Relaxed structures: I4/m Nb5Se4(110) on I4/mmm TiAl3(001)

5 cells of Nb5Se4(110) on 8 of TiAl3(001), with [1-13] along [120]; the film is strained by −0.9% and −2.5% in the plane and +1.4% along its normal. The learned potential PET-MAD placed the film on the substrate, for up to three pairs of terminations. DFT then relaxed up to 6 Å on each side of the interface, with the rest of the substrate held and the rest of the film rigid, and the same atoms of each slab alone.

The interface (72 Al, 50 Nb, 40 Se and 24 Ti atoms), relaxed in r2SCAN+rVV10:
186
Lattice="3.8156 7.6313 0 -11.4469 7.6313 0 0 0 38.4" pbc="T T F"
Al 0 1.908 6.83
Al -5.726 3.818 6.829
Al -1.91 3.818 6.829
Al 1.906 3.818 6.829
Al -7.631 5.724 6.83
Al -3.816 5.724 6.83
Al 0 5.724 6.83
Al -9.541 7.633 6.829
Al -5.726 7.633 6.829
Al -1.91 7.633 6.829
Al 1.906 7.633 6.829
Al -7.631 9.539 6.83
Al -3.816 9.539 6.83
Al 0 9.539 6.83
Al -5.726 11.449 6.829
Al -7.631 13.355 6.83
Al -1.908 1.908 8.928
Ti -3.815 3.814 8.869
Ti 0.001 3.814 8.869
Al -5.724 5.723 8.928
Al -1.908 5.723 8.928
Al 1.907 5.723 8.928
Ti -11.446 7.63 8.869
Ti -7.63 7.63 8.869
Ti -3.815 7.63 8.869
Ti 0.001 7.63 8.869
Al -9.54 9.539 8.928
Al -5.724 9.539 8.928
Al -1.908 9.539 8.928
Ti -7.63 11.446 8.869
Ti -3.815 11.446 8.869
Al -5.724 13.354 8.928
Al 0 1.907 11.015
Al -5.724 3.816 11.015
Al -1.909 3.816 11.015
Al 1.907 3.816 11.015
Al -7.632 5.723 11.015
Al -3.816 5.723 11.015
Al 0 5.723 11.015
Al -9.54 7.632 11.015
Al -5.724 7.632 11.015
Al -1.909 7.632 11.015
Al 1.907 7.632 11.015
Al -7.632 9.538 11.015
Al -3.816 9.538 11.015
Al 0 9.538 11.015
Al -5.724 11.447 11.015
Al -7.632 13.354 11.015
Al 0.002 0.014 13.136
Ti -1.907 1.92 13.135
Al -3.822 3.815 13.121
Al 0.005 3.822 13.131
Ti -5.735 5.719 13.149
Ti -1.914 5.727 13.124
Ti 1.915 5.731 13.144
Al -7.646 7.629 13.149
Al -3.833 7.638 13.121
Al 0.01 7.642 13.114
Ti -9.534 9.55 13.143
Ti -5.739 9.532 13.145
Ti -1.91 9.538 13.131
Al -7.628 11.441 13.148
Al -3.832 11.438 13.145
Ti -5.735 13.353 13.133
Al -0.01 1.941 15.25
Al -1.927 3.808 15.234
Al -3.838 5.736 15.215
Al 0.012 5.743 15.205
Al -1.911 7.644 15.186
Al -3.864 9.512 15.249
Al -1.914 11.424 15.234
Al -7.585 13.354 15.249
Al -7.697 5.712 15.256
Al -9.562 7.641 15.265
Al -5.759 7.665 15.269
Al 1.929 7.688 15.256
Al -7.646 9.537 15.303
Al 0.02 9.548 15.259
Al -9.528 11.433 15.262
Al -5.746 11.404 15.292
Al -1.934 5.744 17.052
Al -1.928 9.479 17.142
Al -5.751 5.748 17.163
Al 1.968 5.747 17.152
Al -9.678 9.533 17.346
Ti -0.043 0.047 17.431
Al -1.901 1.976 17.404
Ti -0.031 3.97 17.401
Ti -7.691 7.599 17.415
Ti -0.047 7.611 17.398
Ti -3.763 11.386 17.365
Al -5.763 13.339 17.394
Ti -3.82 3.901 17.501
Ti -3.781 7.56 17.503
Ti -7.621 11.369 17.515
Al -5.637 9.509 17.606
Se -5.812 3.925 19.43
Se 0.82 5.161 19.642
Se -8.712 9.994 19.623
Nb -1.701 5.955 19.674
Se -0.599 8.388 19.738
Nb -3.243 9.175 19.745
Nb 0.073 2.644 19.802
Se -7.387 6.912 19.805
Nb -9.95 7.617 19.773
Nb -4.656 12.052 19.798
Se -4.086 6.712 20.344
Se -2.514 3.571 20.417
Se 2.789 8.031 20.382
Se -7.098 12.762 20.466
Se -5.617 9.743 20.58
Nb -6.121 5.529 21.601
Nb 0.716 7.045 21.603
Nb -0.894 10.233 21.581
Nb -9.244 11.662 21.645
Nb -7.722 8.702 21.703
Nb -2.052 7.648 22.038
Nb -0.525 4.575 22.079
Nb -8.896 6.13 22.114
Nb -3.572 10.709 22.147
Nb -10.46 9.162 22.158
Nb -1.701 2.063 22.546
Nb -3.241 5.154 22.513
Nb -4.733 8.17 22.56
Nb -6.323 11.288 22.587
Nb -7.831 14.294 22.551
Se -0.011 8.663 23.593
Se -5.313 4.097 23.704
Se 1.525 5.62 23.686
Se -6.846 7.13 23.669
Se -8.385 10.228 23.738
Nb 0.624 3.258 24.398
Nb -0.902 6.31 24.398
Nb -9.296 7.836 24.398
Nb -2.428 9.363 24.398
Nb -3.954 12.415 24.398
Se -0.442 0.824 24.515
Se -1.968 3.877 24.515
Se -3.494 6.929 24.515
Se -5.021 9.982 24.515
Se -6.547 13.034 24.515
Se 1.64 3.759 26.751
Se -6.754 5.285 26.751
Se 0.114 6.811 26.751
Se -8.281 8.337 26.751
Se -1.413 9.864 26.751
Nb 0.575 1.323 26.875
Nb -0.952 4.375 26.875
Nb -2.478 7.428 26.875
Nb -4.004 10.48 26.875
Nb -5.53 13.533 26.875
Se -1.854 2.015 27.586
Se -3.381 5.067 27.586
Se -4.907 8.12 27.586
Se -6.433 11.172 27.586
Se -7.959 14.225 27.586
Nb -5.46 4.026 28.704
Nb 1.408 5.552 28.704
Nb -6.987 7.078 28.704
Nb -0.119 8.604 28.704
Nb -8.513 10.131 28.704
Nb 0.182 3.035 29.126
Nb -1.344 6.088 29.126
Nb -9.738 7.614 29.126
Nb -2.87 9.14 29.126
Nb -4.396 12.193 29.126
Nb -2.566 3.564 29.69
Nb -4.093 6.617 29.69
Nb 2.776 8.143 29.69
Nb -5.619 9.669 29.69
Nb -7.145 12.722 29.69
Se -6.185 5.568 30.81
Se 0.683 7.095 30.81
Se -7.711 8.621 30.81
Se -0.843 10.147 30.81
Se -9.237 11.673 30.81
Nb -0.28 4.707 31.206
Nb -8.674 6.233 31.206
Nb -1.806 7.759 31.206
Nb -10.201 9.285 31.206
Nb -3.333 10.812 31.206
Se -1.272 2.3 31.714
Se -2.798 5.353 31.714
Se -4.324 8.405 31.714
Se -5.851 11.458 31.714
Se -7.377 14.51 31.714

The strained slab of I4/m Nb5Se4(110) alone (50 Nb and 40 Se atoms), relaxed in r2SCAN+rVV10:
90
Lattice="3.8156 7.6313 0 -11.4469 7.6313 0 0 0 25.6" pbc="T T F"
Se -7.359 6.913 6.526
Se -2.05 11.518 6.507
Se 1.059 5.401 6.576
Se -0.685 8.335 6.85
Se -9.112 9.89 6.866
Nb -0.127 3.145 7.292
Nb -1.45 5.844 7.29
Nb -9.814 7.403 7.3
Nb -3.105 9.266 7.292
Nb -4.517 12.173 7.279
Se -4.001 6.715 7.629
Se 2.852 8.208 7.643
Se -2.636 3.584 7.745
Se -5.626 9.743 7.72
Se -7.122 12.743 7.723
Nb -6.245 5.555 8.645
Nb -7.701 8.492 8.74
Nb -1.012 10.284 8.744
Nb 0.736 6.961 8.754
Nb -9.343 11.835 8.768
Nb -2.049 7.67 9.315
Nb -10.451 9.198 9.31
Nb -0.596 4.588 9.476
Nb -8.966 6.089 9.457
Nb -3.67 10.716 9.464
Nb -1.703 2.077 9.8
Nb -3.299 5.212 9.8
Nb -4.783 8.188 9.785
Nb -6.355 11.268 9.812
Nb -7.856 14.337 9.797
Se -0.054 8.681 10.814
Se -8.458 10.184 10.83
Se -5.394 4.115 10.901
Se 1.512 5.64 10.944
Se -6.902 7.149 10.896
Nb 0.597 3.277 11.675
Nb -0.929 6.329 11.675
Nb -9.324 7.856 11.675
Nb -2.456 9.382 11.675
Nb -3.982 12.434 11.675
Se -0.469 0.843 11.792
Se -1.995 3.896 11.792
Se -3.522 6.948 11.792
Se -5.048 10.001 11.792
Se -6.574 13.053 11.792
Se 1.613 3.778 14.028
Se -6.782 5.304 14.028
Se 0.086 6.83 14.028
Se -8.308 8.356 14.028
Se -1.44 9.883 14.028
Nb 0.547 1.342 14.152
Nb -0.979 4.394 14.152
Nb -2.505 7.447 14.152
Nb -4.031 10.499 14.152
Nb -5.558 13.552 14.152
Se -1.882 2.034 14.863
Se -3.408 5.086 14.863
Se -4.934 8.139 14.863
Se -6.46 11.191 14.863
Se -7.987 14.244 14.863
Nb -5.488 4.045 15.981
Nb 1.38 5.571 15.981
Nb -7.014 7.097 15.981
Nb -0.146 8.623 15.981
Nb -8.54 10.15 15.981
Nb 0.155 3.054 16.403
Nb -1.371 6.107 16.403
Nb -9.765 7.633 16.403
Nb -2.897 9.159 16.403
Nb -4.424 12.212 16.403
Nb -2.594 3.583 16.967
Nb -4.12 6.636 16.967
Nb 2.748 8.162 16.967
Nb -5.646 9.688 16.967
Nb -7.172 12.741 16.967
Se -6.212 5.588 18.088
Se 0.656 7.114 18.088
Se -7.738 8.64 18.088
Se -0.87 10.166 18.088
Se -9.264 11.693 18.088
Nb -0.307 4.726 18.483
Nb -8.702 6.252 18.483
Nb -1.834 7.778 18.483
Nb -10.228 9.304 18.483
Nb -3.36 10.831 18.483
Se -1.299 2.319 18.991
Se -2.825 5.372 18.991
Se -4.352 8.424 18.991
Se -5.878 11.477 18.991
Se -7.404 14.529 18.991

The interface (72 Al, 50 Nb, 40 Se and 24 Ti atoms), relaxed in r2SCAN+rVV10:
186
Lattice="3.8156 7.6313 0 -11.4469 7.6313 0 0 0 38.4" pbc="T T F"
Al -3.818 3.811 6.731
Al -0.002 3.811 6.731
Al -7.633 7.627 6.731
Al -3.818 7.627 6.731
Al -0.002 7.627 6.731
Al 3.814 7.626 6.731
Al -7.633 11.442 6.731
Al -3.818 11.442 6.731
Ti -1.91 1.902 6.836
Ti -5.726 5.718 6.836
Ti -1.91 5.718 6.836
Ti 1.906 5.718 6.836
Ti -9.541 9.534 6.836
Ti -5.726 9.534 6.836
Ti -1.91 9.534 6.836
Ti -5.726 13.349 6.836
Al -0.001 1.909 8.881
Al -1.912 3.814 8.881
Al 1.904 3.814 8.881
Al -7.633 5.724 8.881
Al -3.817 5.724 8.881
Al -0.001 5.724 8.881
Al -9.543 7.63 8.881
Al -5.727 7.63 8.881
Al -1.912 7.63 8.881
Al 1.904 7.63 8.881
Al -7.633 9.54 8.881
Al -3.817 9.54 8.881
Al -0.001 9.54 8.881
Al -5.727 11.445 8.881
Al -1.912 11.445 8.881
Al -7.633 13.356 8.881
Al -1.909 1.908 11.019
Al -5.725 5.723 11.019
Al -1.909 5.723 11.019
Al 1.906 5.723 11.019
Al -9.54 9.539 11.019
Al -5.725 9.539 11.019
Al -1.909 9.539 11.019
Al -5.725 13.355 11.019
Ti 0 0 11.083
Ti -3.816 3.816 11.083
Ti 0 3.816 11.083
Ti -7.632 7.631 11.083
Ti -3.816 7.631 11.083
Ti 0 7.631 11.083
Ti -7.632 11.447 11.083
Ti -3.816 11.447 11.083
Al 0.001 1.912 13.216
Al -1.906 3.82 13.191
Al 1.898 3.81 13.211
Al -7.635 5.721 13.19
Al -3.821 5.725 13.182
Al -0.003 5.722 13.196
Al -9.543 7.629 13.204
Al -5.738 7.632 13.185
Al -1.913 7.635 13.179
Al 1.913 7.627 13.208
Al -7.65 9.527 13.204
Al -3.829 9.541 13.173
Al 0.007 9.537 13.185
Al -5.736 11.444 13.188
Al -1.908 11.441 13.179
Al -7.635 13.353 13.194
Al -0.011 7.618 15.248
Al -3.829 11.43 15.241
Al -3.803 3.801 15.268
Al -0.038 3.829 15.301
Ti -5.72 5.719 15.285
Ti -1.941 5.739 15.297
Al -11.422 7.616 15.295
Al -7.655 7.614 15.307
Al -3.836 7.65 15.255
Ti -1.911 9.538 15.283
Al -7.644 11.454 15.258
Ti -1.879 1.899 15.429
Ti 1.89 5.697 15.396
Ti -5.768 9.522 15.363
Ti -9.555 9.551 15.382
Ti -5.718 13.352 15.352
Al -1.874 11.417 17.228
Al -3.849 5.725 17.314
Al -5.74 7.601 17.302
Al 1.969 7.583 17.295
Al -2.024 7.678 17.291
Al -0.04 9.425 17.31
Al -5.695 11.438 17.29
Al -7.61 13.283 17.319
Al 0.006 1.844 17.445
Al -1.908 3.865 17.406
Al -7.556 5.628 17.361
Al -0.17 5.849 17.405
Al -7.653 9.629 17.356
Al -3.811 9.616 17.41
Al 1.702 3.903 17.462
Al -9.469 7.539 17.523
Nb -9.568 9.587 19.575
Se -5.346 5.935 19.688
Se -4.101 2.782 19.761
Se 1.508 7.37 19.755
Nb -1.045 7.86 19.842
Se -6.944 9.015 19.808
Nb -2.844 11.285 19.781
Se -8.457 12.048 19.762
Nb 0.338 4.925 19.923
Nb -7.928 6.574 19.906
Se -2.109 5.631 20.533
Se -3.524 8.769 20.513
Se -0.54 2.569 20.556
Se -10.428 7.256 20.584
Se -5.19 11.855 20.571
Nb -4.202 4.652 21.704
Nb -5.65 7.657 21.732
Nb 1.16 9.165 21.691
Nb -7.236 10.8 21.728
Nb 2.71 6.161 21.755
Nb 1.489 3.642 22.174
Nb -6.904 5.19 22.186
Nb -0.029 6.673 22.188
Nb -8.402 8.261 22.154
Nb -1.568 9.753 22.166
Nb 0.3 1.139 22.637
Nb -1.235 4.186 22.639
Nb -2.732 7.238 22.635
Nb -4.282 10.314 22.615
Nb -5.801 13.373 22.665
Se -3.329 3.136 23.735
Se -4.822 6.196 23.77
Se 2.028 7.748 23.762
Se -6.365 9.256 23.752
Se -7.888 12.316 23.798
Nb -5.753 3.839 24.477
Nb 1.115 5.365 24.477
Nb -7.279 6.892 24.477
Nb -0.411 8.418 24.477
Nb -8.806 9.944 24.477
Se 0.049 2.932 24.594
Se -1.477 5.984 24.594
Se -9.872 7.511 24.594
Se -3.004 9.037 24.594
Se -4.53 12.089 24.594
Se -4.737 4.34 26.83
Se 2.131 5.866 26.83
Se -6.264 7.392 26.83
Se 0.604 8.918 26.83
Se -7.79 10.445 26.83
Nb 1.065 3.43 26.954
Nb -7.329 4.956 26.954
Nb -0.461 6.483 26.954
Nb -8.855 8.009 26.954
Nb -1.987 9.535 26.954
Se 0.163 1.07 27.665
Se -1.364 4.122 27.665
Se -2.89 7.175 27.665
Se -4.416 10.227 27.665
Se -5.942 13.28 27.665
Nb -3.443 3.081 28.783
Nb -4.97 6.133 28.783
Nb 1.898 7.659 28.783
Nb -6.496 9.186 28.783
Nb -8.022 12.238 28.783
Nb 0.673 5.143 29.205
Nb -7.721 6.669 29.205
Nb -0.853 8.195 29.205
Nb -9.248 9.722 29.205
Nb -2.379 11.248 29.205
Nb -0.549 2.619 29.769
Nb -2.076 5.672 29.769
Nb -10.47 7.198 29.769
Nb -3.602 8.724 29.769
Nb -5.128 11.777 29.769
Se -4.168 4.623 30.89
Se 2.7 6.15 30.89
Se -5.694 7.676 30.89
Se 1.174 9.202 30.89
Se -7.22 10.729 30.89
Nb 1.737 3.762 31.285
Nb -6.657 5.288 31.285
Nb 0.211 6.814 31.285
Nb -8.184 8.34 31.285
Nb -1.316 9.867 31.285
Se -0.781 4.408 31.793
Se -2.307 7.46 31.793
Se -10.702 8.986 31.793
Se -3.834 10.513 31.793
Se -5.36 13.565 31.793
